Relaxed structures from a DFT study of these cases:
- aniline adsorbed on bare Rh(111)
- the reaction aniline → NHPh* + H* (by N-H scission) on bare Rh(111)
- the reaction aniline → C6H6N* + H* (by C-H scission) on bare Rh(111)

They can include metastable forms and reference structures, such as a clean host or a free molecule. Learned potentials proposed many of the starting structures, and made any amorphous part.

A slab (C6H7NRh64, net moment 2.1 μB), relaxed in r2SCAN+rVV10 with the first 32 atoms held:
78
Lattice="10.7142 0 0 -5.3571 9.2788 0 0 0 27.5" pbc="T T F"
Rh 0 1.546 6
Rh 2.679 1.546 6
Rh 5.357 1.546 6
Rh 8.036 1.546 6
Rh -1.339 3.866 6
Rh 1.339 3.866 6
Rh 4.018 3.866 6
Rh 6.696 3.866 6
Rh -2.679 6.186 6
Rh 0 6.186 6
Rh 2.679 6.186 6
Rh 5.357 6.186 6
Rh -4.018 8.506 6
Rh -1.339 8.506 6
Rh 1.339 8.506 6
Rh 4.018 8.506 6
Rh 1.339 0.773 8.187
Rh 4.018 0.773 8.187
Rh 6.696 0.773 8.187
Rh 9.375 0.773 8.187
Rh 0 3.093 8.187
Rh 2.679 3.093 8.187
Rh 5.357 3.093 8.187
Rh 8.036 3.093 8.187
Rh -1.339 5.413 8.187
Rh 1.339 5.413 8.187
Rh 4.018 5.413 8.187
Rh 6.696 5.413 8.187
Rh -2.679 7.732 8.187
Rh 0 7.732 8.187
Rh 2.679 7.732 8.187
Rh 5.357 7.732 8.187
Rh -0.006 0.014 10.348
Rh 2.676 0.001 10.331
Rh 1.324 2.318 10.349
Rh 4.016 2.318 10.34
Rh -2.67 4.635 10.332
Rh 0.001 4.626 10.349
Rh 2.656 4.631 10.349
Rh 5.353 4.631 10.335
Rh -1.334 6.95 10.345
Rh 3.999 6.965 10.339
Rh 6.688 6.96 10.322
Rh 0.005 9.277 10.337
Rh 8.035 0.018 10.354
Rh -1.334 2.32 10.356
Rh 6.715 2.316 10.35
Rh 1.317 6.951 10.378
Rh 2.719 1.527 12.483
Rh 5.367 1.542 12.498
Rh 4.017 3.865 12.491
Rh 6.656 3.886 12.474
Rh -2.723 6.215 12.461
Rh 2.681 6.186 12.493
Rh 5.341 6.183 12.492
Rh -4.012 8.477 12.482
Rh -1.343 8.515 12.491
Rh 1.339 8.526 12.504
Rh 4.011 8.473 12.483
Rh 0.031 1.477 12.63
Rh 1.357 3.838 12.566
Rh -1.375 3.909 12.564
Rh -0.007 6.21 12.593
Rh 8.045 1.579 12.662
C 8.749 2.138 14.645
C 0.703 3.466 14.571
C -1.831 3.599 14.635
C -0.545 4.22 14.553
C -0.72 1.383 14.681
C 0.556 2.017 14.659
N -0.385 5.645 14.667
H 9.941 0.354 15.025
H 1.42 1.456 15.003
H 8.032 4.192 14.963
H -1.224 6.126 14.979
H 1.529 3.907 15.133
H 7.912 1.734 15.215
H 0.415 5.91 15.236

A slab (C6H7NRh64, net moment 1.9 μB), relaxed in r2SCAN+rVV10 with the first 32 atoms held:
78
Lattice="10.7142 0 0 -5.3571 9.2788 0 0 0 27.5" pbc="T T F"
Rh 0 1.546 6
Rh 2.679 1.546 6
Rh 5.357 1.546 6
Rh 8.036 1.546 6
Rh -1.339 3.866 6
Rh 1.339 3.866 6
Rh 4.018 3.866 6
Rh 6.696 3.866 6
Rh -2.679 6.186 6
Rh 0 6.186 6
Rh 2.679 6.186 6
Rh 5.357 6.186 6
Rh -4.018 8.506 6
Rh -1.339 8.506 6
Rh 1.339 8.506 6
Rh 4.018 8.506 6
Rh 1.339 0.773 8.187
Rh 4.018 0.773 8.187
Rh 6.696 0.773 8.187
Rh 9.375 0.773 8.187
Rh 0 3.093 8.187
Rh 2.679 3.093 8.187
Rh 5.357 3.093 8.187
Rh 8.036 3.093 8.187
Rh -1.339 5.413 8.187
Rh 1.339 5.413 8.187
Rh 4.018 5.413 8.187
Rh 6.696 5.413 8.187
Rh -2.679 7.732 8.187
Rh 0 7.732 8.187
Rh 2.679 7.732 8.187
Rh 5.357 7.732 8.187
Rh -0.001 0.002 10.34
Rh 5.356 0.002 10.342
Rh -1.336 2.319 10.327
Rh 1.348 2.326 10.349
Rh 6.688 2.321 10.333
Rh -2.679 4.648 10.327
Rh 0.011 4.634 10.339
Rh 5.346 4.635 10.344
Rh 4.007 6.946 10.346
Rh -1.331 6.966 10.345
Rh 6.69 6.968 10.339
Rh 2.677 9.272 10.334
Rh 2.678 0.026 10.356
Rh 4.005 2.328 10.359
Rh 2.679 4.632 10.36
Rh 1.351 6.944 10.357
Rh -0.032 1.521 12.483
Rh 5.383 1.522 12.489
Rh 8.033 1.542 12.492
Rh -1.377 3.863 12.472
Rh 6.729 3.869 12.481
Rh -2.681 6.199 12.495
Rh -0.032 6.2 12.494
Rh 5.394 6.212 12.479
Rh -4.016 8.518 12.497
Rh -1.344 8.523 12.499
Rh 1.345 8.509 12.497
Rh 4.011 8.504 12.493
Rh 2.665 1.578 12.635
Rh 1.275 3.863 12.577
Rh 4.091 3.873 12.618
Rh 2.687 6.176 12.603
C 2.586 2.502 14.619
C 3.928 4.627 14.649
C 2.733 5.468 14.628
C 3.858 3.205 14.669
C 1.384 3.339 14.661
C 1.463 4.763 14.743
H 4.729 2.646 14.998
H 0.467 2.871 15.011
H 4.852 5.1 14.968
H 0.409 6.501 15.028
H 2.527 1.548 15.144
H -0.542 5.088 15.069
N 0.378 5.496 15.162
H 2.797 6.404 15.183

A slab (C6H7NRh64, net moment 1.8 μB), relaxed in r2SCAN+rVV10 with the first 32 atoms held:
78
Lattice="10.7142 0 0 -5.3571 9.2788 0 0 0 27.5" pbc="T T F"
Rh 0 1.546 6
Rh 2.679 1.546 6
Rh 5.357 1.546 6
Rh 8.036 1.546 6
Rh -1.339 3.866 6
Rh 1.339 3.866 6
Rh 4.018 3.866 6
Rh 6.696 3.866 6
Rh -2.679 6.186 6
Rh 0 6.186 6
Rh 2.679 6.186 6
Rh 5.357 6.186 6
Rh -4.018 8.506 6
Rh -1.339 8.506 6
Rh 1.339 8.506 6
Rh 4.018 8.506 6
Rh 1.339 0.773 8.187
Rh 4.018 0.773 8.187
Rh 6.696 0.773 8.187
Rh 9.375 0.773 8.187
Rh 0 3.093 8.187
Rh 2.679 3.093 8.187
Rh 5.357 3.093 8.187
Rh 8.036 3.093 8.187
Rh -1.339 5.413 8.187
Rh 1.339 5.413 8.187
Rh 4.018 5.413 8.187
Rh 6.696 5.413 8.187
Rh -2.679 7.732 8.187
Rh 0 7.732 8.187
Rh 2.679 7.732 8.187
Rh 5.357 7.732 8.187
Rh 2.675 0.008 10.333
Rh 8.039 0.008 10.333
Rh 4.013 2.324 10.33
Rh 6.701 2.324 10.33
Rh -2.663 4.636 10.349
Rh 2.663 4.636 10.349
Rh 5.357 4.646 10.327
Rh -4.014 6.966 10.331
Rh 4.015 6.966 10.331
Rh 0 9.275 10.328
Rh 0 0.027 10.351
Rh -1.329 2.334 10.351
Rh 1.329 2.334 10.351
Rh 0 4.648 10.405
Rh -1.331 6.949 10.35
Rh 1.331 6.949 10.35
Rh 2.712 1.523 12.48
Rh 5.357 1.55 12.493
Rh 8.002 1.523 12.48
Rh 4.054 3.875 12.481
Rh 6.66 3.875 12.481
Rh -2.725 6.211 12.476
Rh 2.725 6.211 12.476
Rh 5.357 6.2 12.494
Rh -4.018 8.508 12.491
Rh -1.347 8.526 12.481
Rh 1.347 8.526 12.481
Rh 4.018 8.508 12.491
Rh 0 1.543 12.579
Rh -1.427 3.85 12.64
Rh 1.426 3.85 12.64
Rh 0 6.228 12.684
C 0 2.219 14.622
C 0 5.131 14.623
C -1.238 2.979 14.66
C 1.237 2.978 14.66
C -1.253 4.405 14.682
C 1.253 4.405 14.682
N 0 6.508 14.83
H 2.138 2.458 14.972
H 8.575 2.459 14.972
H -2.132 4.935 15.04
H 2.132 4.934 15.041
H -0.001 1.247 15.113
H -0.856 6.957 15.131
H 0.856 6.957 15.131

A slab (C6H7NRh64, net moment 1.3 μB), relaxed in r2SCAN+rVV10 with the first 32 atoms held:
78
Lattice="10.7142 0 0 -5.3571 9.2788 0 0 0 27.5" pbc="T T F"
Rh 0 1.546 6
Rh 2.679 1.546 6
Rh 5.357 1.546 6
Rh 8.036 1.546 6
Rh -1.339 3.866 6
Rh 1.339 3.866 6
Rh 4.018 3.866 6
Rh 6.696 3.866 6
Rh -2.679 6.186 6
Rh 0 6.186 6
Rh 2.679 6.186 6
Rh 5.357 6.186 6
Rh -4.018 8.506 6
Rh -1.339 8.506 6
Rh 1.339 8.506 6
Rh 4.018 8.506 6
Rh 1.339 0.773 8.187
Rh 4.018 0.773 8.187
Rh 6.696 0.773 8.187
Rh 9.375 0.773 8.187
Rh 0 3.093 8.187
Rh 2.679 3.093 8.187
Rh 5.357 3.093 8.187
Rh 8.036 3.093 8.187
Rh -1.339 5.413 8.187
Rh 1.339 5.413 8.187
Rh 4.018 5.413 8.187
Rh 6.696 5.413 8.187
Rh -2.679 7.732 8.187
Rh 0 7.732 8.187
Rh 2.679 7.732 8.187
Rh 5.357 7.732 8.187
Rh 0.001 0.017 10.338
Rh 2.679 0.002 10.336
Rh 8.035 0.002 10.334
Rh 4.013 2.322 10.332
Rh 6.701 2.322 10.331
Rh 5.356 4.638 10.336
Rh 1.321 6.945 10.349
Rh -4.006 6.953 10.338
Rh 4.006 6.954 10.335
Rh 0 9.272 10.332
Rh -1.336 2.338 10.352
Rh 1.336 2.34 10.357
Rh -2.662 4.633 10.351
Rh 0 4.638 10.37
Rh 2.66 4.633 10.352
Rh -1.327 6.949 10.351
Rh -0.001 1.51 12.476
Rh 2.699 1.531 12.489
Rh 5.357 1.545 12.494
Rh 8.017 1.533 12.488
Rh 4.04 3.856 12.489
Rh 6.674 3.856 12.487
Rh -2.713 6.203 12.474
Rh 2.712 6.202 12.464
Rh 5.356 6.189 12.494
Rh -4.021 8.504 12.494
Rh -1.342 8.526 12.49
Rh 1.34 8.523 12.484
Rh 4.019 8.504 12.492
Rh -1.372 3.857 12.669
Rh 1.374 3.852 12.687
Rh -0.009 6.213 12.655
C -0.754 3.416 14.697
C 0.7 3.37 14.688
C 1.458 4.583 14.712
C -1.42 4.675 14.686
C -0.652 5.916 14.702
C 0.769 5.865 14.81
H 1.175 2.456 15.03
H -2.448 4.73 15.027
H -1.283 2.538 15.053
H 2.474 4.556 15.093
H -1.157 6.802 15.077
H 2.451 6.954 15.141
H 1.031 7.827 15.249
N 1.463 6.918 15.373

A slab (C6H7NRh64, net moment 2.2 μB), relaxed in r2SCAN+rVV10 with the first 32 atoms held:
78
Lattice="10.7142 0 0 -5.3571 9.2788 0 0 0 27.5" pbc="T T F"
Rh 0 1.546 6
Rh 2.679 1.546 6
Rh 5.357 1.546 6
Rh 8.036 1.546 6
Rh -1.339 3.866 6
Rh 1.339 3.866 6
Rh 4.018 3.866 6
Rh 6.696 3.866 6
Rh -2.679 6.186 6
Rh 0 6.186 6
Rh 2.679 6.186 6
Rh 5.357 6.186 6
Rh -4.018 8.506 6
Rh -1.339 8.506 6
Rh 1.339 8.506 6
Rh 4.018 8.506 6
Rh 1.339 0.773 8.187
Rh 4.018 0.773 8.187
Rh 6.696 0.773 8.187
Rh 9.375 0.773 8.187
Rh 0 3.093 8.187
Rh 2.679 3.093 8.187
Rh 5.357 3.093 8.187
Rh 8.036 3.093 8.187
Rh -1.339 5.413 8.187
Rh 1.339 5.413 8.187
Rh 4.018 5.413 8.187
Rh 6.696 5.413 8.187
Rh -2.679 7.732 8.187
Rh 0 7.732 8.187
Rh 2.679 7.732 8.187
Rh 5.357 7.732 8.187
Rh -1.333 2.328 10.334
Rh 1.344 2.333 10.338
Rh 4.018 2.332 10.345
Rh 6.691 2.327 10.333
Rh -2.679 4.641 10.341
Rh 2.684 4.641 10.349
Rh 4.014 6.946 10.349
Rh 1.343 6.956 10.338
Rh -2.686 9.274 10.337
Rh -0.008 9.275 10.324
Rh 2.681 9.276 10.325
Rh 5.357 9.275 10.336
Rh 0.017 4.645 10.366
Rh 5.342 4.645 10.362
Rh -1.331 6.942 10.371
Rh 6.676 6.942 10.36
Rh -0.003 1.547 12.489
Rh 2.674 1.5 12.476
Rh 5.37 1.522 12.482
Rh 8.04 1.552 12.492
Rh -1.347 3.854 12.496
Rh 6.728 3.857 12.489
Rh -2.699 6.179 12.502
Rh -4.029 8.498 12.497
Rh -1.354 8.508 12.492
Rh 4.027 8.549 12.479
Rh 1.327 8.557 12.462
Rh 1.353 3.837 12.564
Rh 4.054 3.8 12.63
Rh -0.021 6.216 12.586
Rh 2.65 6.237 12.565
Rh 5.32 6.188 12.65
C 1.964 4.186 14.572
C 1.934 5.644 14.555
C 4.443 5.836 14.64
C 3.112 6.45 14.64
C 3.295 3.592 14.654
C 4.481 4.382 14.684
N 0.621 6.217 14.667
H 3.352 2.562 14.996
H 5.401 3.918 15.026
H 0.62 7.179 14.994
H 3.025 7.481 14.975
H 1.174 3.691 15.14
H -0.016 5.646 15.214
H 5.221 6.368 15.186

A slab (C6H7NRh64, net moment 1.4 μB), relaxed in r2SCAN+rVV10 with the first 32 atoms held:
78
Lattice="10.7142 0 0 -5.3571 9.2788 0 0 0 27.5" pbc="T T F"
Rh 0 1.546 6
Rh 2.679 1.546 6
Rh 5.357 1.546 6
Rh 8.036 1.546 6
Rh -1.339 3.866 6
Rh 1.339 3.866 6
Rh 4.018 3.866 6
Rh 6.696 3.866 6
Rh -2.679 6.186 6
Rh 0 6.186 6
Rh 2.679 6.186 6
Rh 5.357 6.186 6
Rh -4.018 8.506 6
Rh -1.339 8.506 6
Rh 1.339 8.506 6
Rh 4.018 8.506 6
Rh 1.339 0.773 8.187
Rh 4.018 0.773 8.187
Rh 6.696 0.773 8.187
Rh 9.375 0.773 8.187
Rh 0 3.093 8.187
Rh 2.679 3.093 8.187
Rh 5.357 3.093 8.187
Rh 8.036 3.093 8.187
Rh -1.339 5.413 8.187
Rh 1.339 5.413 8.187
Rh 4.018 5.413 8.187
Rh 6.696 5.413 8.187
Rh -2.679 7.732 8.187
Rh 0 7.732 8.187
Rh 2.679 7.732 8.187
Rh 5.357 7.732 8.187
Rh -1.338 2.332 10.335
Rh 1.343 2.316 10.331
Rh 4.015 2.315 10.325
Rh 6.695 2.321 10.328
Rh 2.674 4.642 10.332
Rh 5.36 4.644 10.325
Rh -2.678 4.655 10.348
Rh -0.003 4.655 10.344
Rh 1.324 6.954 10.344
Rh 4.023 6.958 10.331
Rh -0.013 9.27 10.348
Rh 2.668 9.271 10.335
Rh -3.997 6.959 10.378
Rh -1.344 6.962 10.364
Rh -5.341 9.269 10.352
Rh -2.668 9.26 10.377
Rh 8.033 1.548 12.491
Rh -0.014 1.568 12.484
Rh 2.676 1.595 12.482
Rh 5.364 1.579 12.482
Rh -1.344 3.826 12.483
Rh 6.672 3.844 12.482
Rh 1.35 3.86 12.491
Rh 4.014 3.868 12.493
Rh 2.689 6.18 12.491
Rh 5.313 6.164 12.482
Rh 1.372 8.529 12.483
Rh 3.992 8.507 12.484
Rh -2.708 6.129 12.642
Rh 0.022 6.173 12.554
Rh -4.078 8.54 12.585
Rh -1.305 8.559 12.641
C -1.679 5.724 14.65
C -0.412 6.424 14.621
C -0.438 7.872 14.65
C -2.919 6.427 14.734
C -2.897 7.86 14.715
C -1.667 8.595 14.734
N -4.101 8.555 14.77
H -1.672 4.674 14.931
H 0.474 8.39 14.931
H 1.287 0.243 15.073
H 3.676 0.344 15.086
H 0.448 5.927 15.062
H 6.897 5.927 15.087
H 5.792 8.045 15.074

A slab (C6H7NRh64, net moment 2.3 μB), relaxed in r2SCAN+rVV10 with the first 32 atoms held:
78
Lattice="10.7142 0 0 -5.3571 9.2788 0 0 0 27.5" pbc="T T F"
Rh 0 1.546 6
Rh 2.679 1.546 6
Rh 5.357 1.546 6
Rh 8.036 1.546 6
Rh -1.339 3.866 6
Rh 1.339 3.866 6
Rh 4.018 3.866 6
Rh 6.696 3.866 6
Rh -2.679 6.186 6
Rh 0 6.186 6
Rh 2.679 6.186 6
Rh 5.357 6.186 6
Rh -4.018 8.506 6
Rh -1.339 8.506 6
Rh 1.339 8.506 6
Rh 4.018 8.506 6
Rh 1.339 0.773 8.187
Rh 4.018 0.773 8.187
Rh 6.696 0.773 8.187
Rh 9.375 0.773 8.187
Rh 0 3.093 8.187
Rh 2.679 3.093 8.187
Rh 5.357 3.093 8.187
Rh 8.036 3.093 8.187
Rh -1.339 5.413 8.187
Rh 1.339 5.413 8.187
Rh 4.018 5.413 8.187
Rh 6.696 5.413 8.187
Rh -2.679 7.732 8.187
Rh 0 7.732 8.187
Rh 2.679 7.732 8.187
Rh 5.357 7.732 8.187
Rh 0.002 0.008 10.345
Rh 1.338 2.326 10.346
Rh 4.012 2.322 10.349
Rh 6.684 2.324 10.337
Rh -2.672 4.627 10.313
Rh 2.675 4.643 10.344
Rh -4.016 6.963 10.309
Rh -1.335 6.954 10.337
Rh -0.019 9.269 10.344
Rh 2.671 9.276 10.332
Rh -1.337 2.339 10.353
Rh -0.004 4.651 10.371
Rh 5.356 4.664 10.371
Rh 1.329 6.949 10.36
Rh 4.023 6.957 10.353
Rh -2.679 9.267 10.376
Rh -2.686 6.127 12.445
Rh 2.676 1.533 12.527
Rh 5.353 1.531 12.495
Rh 8.026 1.545 12.491
Rh -0.02 1.561 12.499
Rh 6.674 3.809 12.477
Rh 1.344 3.869 12.517
Rh 4.043 3.905 12.53
Rh 2.7 6.203 12.503
Rh -4.056 8.528 12.544
Rh 1.352 8.528 12.481
Rh 3.981 8.536 12.479
Rh -1.334 3.86 12.622
Rh 5.381 6.244 12.641
Rh -1.376 8.493 12.596
Rh 0.04 6.206 12.662
H 2.696 3.095 13.506
N 6.444 7.314 14.204
C -2.953 6.784 14.415
C -2.787 5.362 14.507
C -1.488 4.72 14.622
C -1.787 7.678 14.558
H 7.036 4.77 14.722
C -0.334 5.608 14.71
C -0.493 7.024 14.702
H 5.976 7.718 15.011
H 0.584 5.194 15.114
H 0.321 7.633 15.081
H -1.941 8.614 15.095
H -1.444 3.786 15.18

A slab (C6H7NRh64, net moment 2 μB), relaxed in r2SCAN+rVV10 with the first 32 atoms held:
78
Lattice="10.7142 0 0 -5.3571 9.2788 0 0 0 27.5" pbc="T T F"
Rh 0 1.546 6
Rh 2.679 1.546 6
Rh 5.357 1.546 6
Rh 8.036 1.546 6
Rh -1.339 3.866 6
Rh 1.339 3.866 6
Rh 4.018 3.866 6
Rh 6.696 3.866 6
Rh -2.679 6.186 6
Rh 0 6.186 6
Rh 2.679 6.186 6
Rh 5.357 6.186 6
Rh -4.018 8.506 6
Rh -1.339 8.506 6
Rh 1.339 8.506 6
Rh 4.018 8.506 6
Rh 1.339 0.773 8.187
Rh 4.018 0.773 8.187
Rh 6.696 0.773 8.187
Rh 9.375 0.773 8.187
Rh 0 3.093 8.187
Rh 2.679 3.093 8.187
Rh 5.357 3.093 8.187
Rh 8.036 3.093 8.187
Rh -1.339 5.413 8.187
Rh 1.339 5.413 8.187
Rh 4.018 5.413 8.187
Rh 6.696 5.413 8.187
Rh -2.679 7.732 8.187
Rh 0 7.732 8.187
Rh 2.679 7.732 8.187
Rh 5.357 7.732 8.187
Rh -1.336 2.328 10.33
Rh 1.342 2.331 10.338
Rh 4.014 2.331 10.343
Rh 6.691 2.328 10.33
Rh 2.681 4.637 10.346
Rh 8.031 4.644 10.339
Rh 1.344 6.949 10.346
Rh 4.015 6.95 10.348
Rh -2.688 9.275 10.343
Rh -0.008 9.273 10.322
Rh 2.68 9.276 10.322
Rh 5.357 9.275 10.333
Rh 0.013 4.645 10.367
Rh 5.344 4.646 10.365
Rh -1.336 6.943 10.374
Rh 6.68 6.945 10.369
Rh -0.012 1.547 12.485
Rh 2.673 1.516 12.48
Rh 5.372 1.528 12.477
Rh 8.034 1.552 12.49
Rh 6.724 3.849 12.486
Rh -1.357 3.851 12.491
Rh -2.7 6.154 12.532
Rh -4.049 8.519 12.526
Rh -1.321 8.527 12.516
Rh 1.332 8.554 12.462
Rh 4.016 8.559 12.474
Rh 1.327 3.834 12.562
Rh 4.029 3.789 12.618
Rh -0.012 6.207 12.583
Rh 2.655 6.219 12.558
Rh 5.357 6.23 12.671
H -2.66 7.738 13.486
C 4.259 5.715 14.251
C 1.858 4.156 14.607
C 4.361 4.312 14.624
C 1.827 5.61 14.613
C 3.02 6.404 14.604
C 3.171 3.535 14.7
N 0.536 6.203 14.71
H 3.014 7.442 14.929
H 5.31 3.916 14.973
H 0.539 7.17 15.021
H 3.219 2.516 15.072
H 1.04 3.652 15.121
H -0.138 5.645 15.224
